Relaxed surfaces of CaZn3Pt4O12 (Im-3)

Miller indices refer to the conventional cell with roughly a = 7.6 Å. A slab's termination, or an adsorbate's site, needn't be the most stable one. Unless it was free, the lattice is the bulk crystal's, which may come from another functional.

A (100) slab (3 Ca, 36 O, 12 Pt and 9 Zn atoms), relaxed in r2SCAN with the first 24 atoms held:
60
Lattice="7.5641 0 0 0 7.5641 0 0 0 26.3661" pbc="T T F"
Pt 1.891 1.891 11.292
Pt 5.673 1.891 11.292
Pt 1.891 5.673 11.292
Pt 5.673 5.673 11.292
O 3.782 2.456 11.708
O 3.782 5.108 11.708
O 2.307 0 11.857
O 5.257 0 11.857
Ca 0 0 13.183
Zn 3.782 0 13.183
O 1.326 2.307 13.183
O 6.238 2.307 13.183
Zn 0 3.782 13.183
Zn 3.782 3.782 13.183
O 1.326 5.257 13.183
O 6.238 5.257 13.183
O 2.307 0 14.509
O 5.257 0 14.509
O 3.782 2.456 14.658
O 3.782 5.108 14.658
Pt 1.891 1.891 15.074
Pt 5.673 1.891 15.074
Pt 1.891 5.673 15.074
Pt 5.673 5.673 15.074
O 7.013 3.782 6.636
O 4.742 3.782 7.644
O 7.464 1.198 7.773
O 7.464 6.366 7.773
Pt 6.224 2.499 7.888
Pt 6.224 5.065 7.888
Zn 0.767 0 9.114
Zn 3.796 0 9.446
O 2.314 1.388 9.419
O 5.118 1.565 9.359
O 5.118 5.999 9.359
O 2.314 6.176 9.419
Zn 0.017 3.782 9.629
Ca 3.689 3.782 9.602
O 1.604 3.782 10.607
O 0.012 1.425 10.727
O 5.983 3.782 10.708
O 0.012 6.139 10.727
O 0.012 1.425 15.639
O 0.012 6.139 15.639
O 5.983 3.782 15.658
O 1.604 3.782 15.759
Zn 0.017 3.782 16.738
Ca 3.689 3.782 16.765
Zn 3.796 0 16.92
O 2.314 1.388 16.947
O 2.314 6.176 16.947
O 5.118 1.565 17.007
O 5.118 5.999 17.007
Zn 0.767 0 17.252
Pt 6.224 2.499 18.479
Pt 6.224 5.065 18.479
O 7.464 1.198 18.593
O 7.464 6.366 18.593
O 4.742 3.782 18.722
O 7.013 3.782 19.73

A (100) slab (3 Ca, 36 O, 12 Pt and 9 Zn atoms), relaxed in r2SCAN with the first 20 atoms held:
60
Lattice="7.5641 0 0 0 7.5641 0 0 0 25.0399" pbc="T T F"
O 1.475 3.782 11.292
O 6.089 3.782 11.292
O 0 1.326 11.441
O 0 6.238 11.441
Pt 1.891 1.891 11.857
Pt 5.673 1.891 11.857
Pt 1.891 5.673 11.857
Pt 5.673 5.673 11.857
O 3.782 2.456 12.273
O 3.782 5.108 12.273
O 2.307 0 12.422
O 5.257 0 12.422
Ca 0 0 13.748
Zn 3.782 0 13.748
O 1.326 2.307 13.748
O 6.238 2.307 13.748
Zn 0 3.782 13.748
Zn 3.782 3.782 13.748
O 1.326 5.257 13.748
O 6.238 5.257 13.748
O 1.93 0 7.375
O 5.634 0 7.375
O 3.782 2.254 7.503
O 3.782 5.31 7.503
Pt 1.95 1.813 8.032
Pt 5.614 1.813 8.032
Pt 1.95 5.751 8.032
Pt 5.614 5.751 8.032
O 1.708 3.782 8.61
O 5.856 3.782 8.61
O 0 1.622 8.697
O 0 5.942 8.697
Zn 0 3.782 9.724
Zn 0 0 9.877
O 2.499 1.477 10.01
O 5.065 1.477 10.01
Ca 3.782 3.782 9.952
O 2.499 6.087 10.01
O 5.065 6.087 10.01
Zn 3.782 0 10.188
O 2.119 0 15.01
O 5.445 0 15.01
O 3.782 2.198 15.011
O 3.782 5.366 15.011
Pt 1.942 1.857 15.711
Pt 5.622 1.857 15.711
Pt 1.942 5.708 15.711
Pt 5.622 5.708 15.711
O 0 1.642 16.423
O 1.785 3.782 16.42
O 5.779 3.782 16.42
O 0 5.922 16.423
Zn 0 3.782 17.016
Zn 0 0 17.439
Zn 3.782 0 17.602
O 2.388 1.481 17.6
O 5.176 1.481 17.6
Ca 3.782 3.782 17.579
O 2.388 6.083 17.6
O 5.176 6.083 17.6

A (310) slab (5 Ca, 60 O, 20 Pt and 15 Zn atoms), relaxed in r2SCAN with the first 40 atoms held:
100
Lattice="7.5641 0 0 -3.782 11.9599 0 0 0 27.6472" pbc="T T F"
O 2.456 1.662 11.562
O 5.108 1.662 11.562
Pt 1.891 3.588 11.765
Pt 5.673 3.588 11.765
Zn 0 9.568 11.765
Ca 3.782 9.568 11.765
O -1.326 5.513 11.969
O 1.326 5.513 11.969
O 0 3.015 12.17
O -1.475 10.826 12.185
O 1.475 10.826 12.185
O 3.782 6.96 12.294
Zn 0 1.196 12.961
Zn 3.782 1.196 12.961
Pt -1.891 7.176 12.961
Pt 1.891 7.176 12.961
O 0 7.392 13.629
O 2.307 3.526 13.738
O 5.257 3.526 13.738
O 3.782 11.337 13.753
O -2.456 8.838 13.954
O 2.456 8.838 13.954
Ca 0 4.784 14.157
Zn 3.782 4.784 14.157
Pt -1.891 10.764 14.157
Pt 1.891 10.764 14.157
O 2.456 0.73 14.361
O 5.108 0.73 14.361
O 2.307 6.042 14.577
O 5.257 6.042 14.577
O 0 10.191 14.562
O 0 2.176 14.686
Pt 1.891 2.392 15.353
Pt 5.673 2.392 15.353
Zn 0 8.372 15.353
Zn 3.782 8.372 15.353
O 3.782 2.608 16.021
O 0 6.553 16.145
O -2.307 10.702 16.13
O 2.307 10.702 16.13
O -1.607 7.096 7.99
O 1.607 7.096 7.99
O 0 4.925 8.218
O 0 9.314 8.387
Pt 1.771 5.374 8.778
Pt 5.793 5.374 8.778
Pt -1.844 8.756 8.806
Pt 1.844 8.756 8.806
O 3.782 5.3 8.908
O 1.61 1.247 9.027
O 5.955 1.247 9.027
Zn 0 2.332 9.328
O 3.782 8.16 9.35
Ca 3.782 2.312 9.499
O 1.598 3.679 9.787
O 5.966 3.679 9.787
O -2.379 10.301 9.754
O 2.379 10.301 9.754
O 0 11.899 9.779
Pt 1.901 0.049 10.506
Pt 5.663 0.049 10.506
Zn 3.782 6.42 10.472
Zn 0 6.588 10.812
O 0 0.197 11.219
O -1.368 8.093 11.302
O 1.368 8.093 11.302
O 3.782 4.209 11.38
Zn 0 0.033 16.252
O -1.265 4.042 16.312
O 1.265 4.042 16.312
Ca 3.782 0.029 16.381
Pt -1.869 5.927 16.563
Pt 1.869 5.927 16.563
O -2.405 7.886 16.722
O 2.405 7.886 16.722
O 1.578 1.112 16.883
O 5.986 1.112 16.883
O 0 9.556 17.056
O 3.782 5.382 17.16
Pt -1.888 9.528 17.783
Pt 1.888 9.528 17.783
Zn 3.782 3.547 17.907
O 3.782 1.591 18.305
Zn 0 4.118 18.323
O -1.418 5.81 18.49
O 1.418 5.81 18.49
O 3.782 9.451 18.553
Ca 3.782 7.104 18.703
Pt 1.881 1.314 18.852
Pt 5.683 1.314 18.852
O 1.767 3.218 18.925
O 5.797 3.218 18.925
Zn 0 7.149 18.866
O -1.629 11.14 19.077
O 1.629 11.14 19.077
O -1.384 8.535 19.437
O 1.384 8.535 19.437
O 0 0.994 19.532
Zn 3.782 11.073 19.515
Zn 0 10.015 19.712

A (211) slab (4 Ca, 48 O, 16 Pt and 12 Zn atoms), relaxed in r2SCAN with the first 31 atoms held:
80
Lattice="6.5507 0 0 0 10.6972 0 0 0 27.6346" pbc="T T F"
O 6.465 0.938 11.54
Zn 2.184 2.674 11.742
Pt 5.459 2.674 11.742
Zn 2.184 8.023 11.742
Pt 5.459 8.023 11.742
O 2.269 10.004 11.681
O 2.098 6.042 11.802
O 4.453 4.411 11.943
O 3.801 1.631 12.222
O 4.933 9.759 12.623
O 0.566 7.918 12.885
O 4.453 6.98 13.145
Zn 0 0 13.286
Pt 3.275 0 13.286
Ca 0 5.349 13.286
Pt 3.275 5.349 13.286
O 2.098 3.717 13.427
O 5.984 2.78 13.686
O 1.617 0.938 13.949
O 2.75 9.066 14.349
O 2.098 6.286 14.628
Pt 1.092 2.674 14.83
Zn 4.367 2.674 14.83
O 4.453 4.655 14.769
Pt 1.092 8.023 14.83
Zn 4.367 8.023 14.83
O 4.281 0.694 14.89
O 0.086 9.759 15.031
O 5.984 6.98 15.31
O 0.566 4.411 15.711
O 2.75 2.569 15.973
O 1.431 2.797 7.756
O 4.678 9.292 8.222
O 4.726 6.842 8.568
Zn 6.327 8.079 8.653
O 1.757 9.446 8.673
O 6.418 0.796 8.841
Zn 6.373 2.757 8.806
O 6.399 4.736 8.804
Pt 3.264 8.141 8.791
Pt 2.78 2.808 8.978
O 1.497 7.089 9.264
O 2.834 4.667 9.358
O 2.678 1.041 9.613
Zn 4.699 5.295 9.759
O 4.703 2.763 9.858
Pt 1.1 10.684 10.105
Ca 4.612 0.017 10.165
Pt 1.118 5.384 10.156
O 6.353 9.154 10.355
O 3.791 8.269 10.664
O 6.046 6.191 11.044
O 0.628 3.55 11.055
Ca 2.099 10.656 16.223
O 0.15 1.591 16.261
Zn 2.165 5.373 16.357
Pt 5.47 5.351 16.36
Pt 5.416 10.692 16.391
O 4.137 9.192 16.538
O 3.815 6.434 16.684
O 1.743 8.195 16.824
O 4.767 3.868 17.51
Zn 0.106 7.92 17.789
O 4.557 1.179 17.855
O 0.184 5.907 17.917
O 6.469 9.957 17.873
Zn 6.211 2.426 17.97
Pt 3.108 2.796 17.974
Pt 3.498 7.891 17.977
O 1.826 1.318 18.345
Pt 1.722 4.815 18.845
O 5.174 7.738 19.093
O 2.855 6.423 19.182
O 0.246 3.591 19.308
O 3.338 9.447 19.35
Ca 4.974 5.241 19.419
Zn 5.423 9.718 19.519
Pt 1.906 10.617 19.568
O 3.172 3.735 19.728
O 0.418 10.391 20.604

A (301) slab (5 Ca, 60 O, 20 Pt and 15 Zn atoms), relaxed in r2SCAN with the first 40 atoms held:
100
Lattice="7.5641 0 0 3.782 11.9599 0 0 0 26.9799" pbc="T T F"
O 3.782 9.039 11.348
Ca 3.782 2.392 11.564
Zn 7.564 2.392 11.564
Pt 5.673 8.372 11.564
Pt 9.455 8.372 11.564
O 7.564 7.705 11.78
O 3.782 11.556 12.187
O 2.456 4.581 12.294
O 5.108 4.581 12.294
O 6.089 9.987 12.698
O 9.039 9.987 12.698
Pt 1.891 0 12.76
Pt 5.673 0 12.76
O 1.475 1.973 12.823
O 6.089 1.973 12.823
Zn 3.782 5.98 12.76
Zn 7.564 5.98 12.76
O 2.456 7.379 13.227
O 5.108 7.379 13.227
O 3.782 0.404 13.334
O 7.564 4.255 13.74
Pt 1.891 3.588 13.956
Pt 5.673 3.588 13.956
Ca 3.782 9.568 13.956
Zn 7.564 9.568 13.956
O 3.782 2.921 14.172
O 7.564 6.772 14.579
O 5.108 11.757 14.686
O 10.02 11.757 14.686
O 2.307 5.203 15.09
O 5.257 5.203 15.09
Zn 3.782 1.196 15.152
Zn 7.564 1.196 15.152
Pt 5.673 7.176 15.152
Pt 9.455 7.176 15.152
O 6.089 9.148 15.215
O 9.039 9.148 15.215
O 1.326 2.595 15.619
O 6.238 2.595 15.619
O 3.782 7.58 15.726
O 3.652 10.568 6.907
Pt 5.459 10.365 7.268
O 6.553 8.96 7.361
O 2.168 0.143 7.559
O 6.157 2.413 7.66
Zn 4.571 3.659 8.122
Zn 7.458 3.72 8.136
O 3.598 8.356 8.165
O 5.961 5.095 8.38
Pt 10.116 9.901 8.355
O 8.779 4.98 8.484
O 8.977 11.425 8.507
O 3.8 2.048 8.948
Pt 1.885 1.359 9.027
Ca 7.411 7.406 9.071
Pt 5.689 1.223 9.175
Zn 3.716 6.869 9.248
O 7.596 0.645 9.528
O 3.727 4.851 9.583
O 8.868 9.216 9.827
O 6.052 9.456 9.973
Pt 1.807 4.773 10.348
O 5.413 6.835 10.288
O 9.601 6.79 10.293
Zn 7.587 10.734 10.25
Zn 4.297 10.767 10.314
O 1.593 2.793 10.381
O 6.011 2.83 10.357
Pt 5.678 4.827 10.354
O 2.255 0.012 10.78
O 4.963 0.306 10.893
O 7.535 4.813 11.127
Ca 7.589 4.488 16.12
O 7.662 11.407 16.102
Zn 3.783 5.195 16.311
Pt 9.594 10.747 16.317
O 3.889 9.998 16.413
Pt 5.747 10.743 16.394
O 6.612 0.484 16.976
O 3.884 1.776 17.235
O 5.945 7.213 17.198
O 9.11 7.308 17.201
Zn 7.551 8.42 17.464
Zn 3.795 8.269 17.604
Pt 5.842 2.176 17.721
O 1.616 0.266 17.801
Pt 1.976 2.332 17.776
O 7.668 2.906 18.042
O 3.779 6.116 18.012
O 6.453 9.838 18.027
O 9.296 9.971 18.183
Pt 5.786 5.496 18.26
Pt 1.801 5.598 18.288
Ca 7.671 11.79 18.536
O 5.186 3.771 18.674
O 2.477 3.893 18.723
Zn 11.182 11.792 18.686
O 7.553 5.595 18.877
O 10.591 9.79 18.855
O 5.844 0.974 19.311
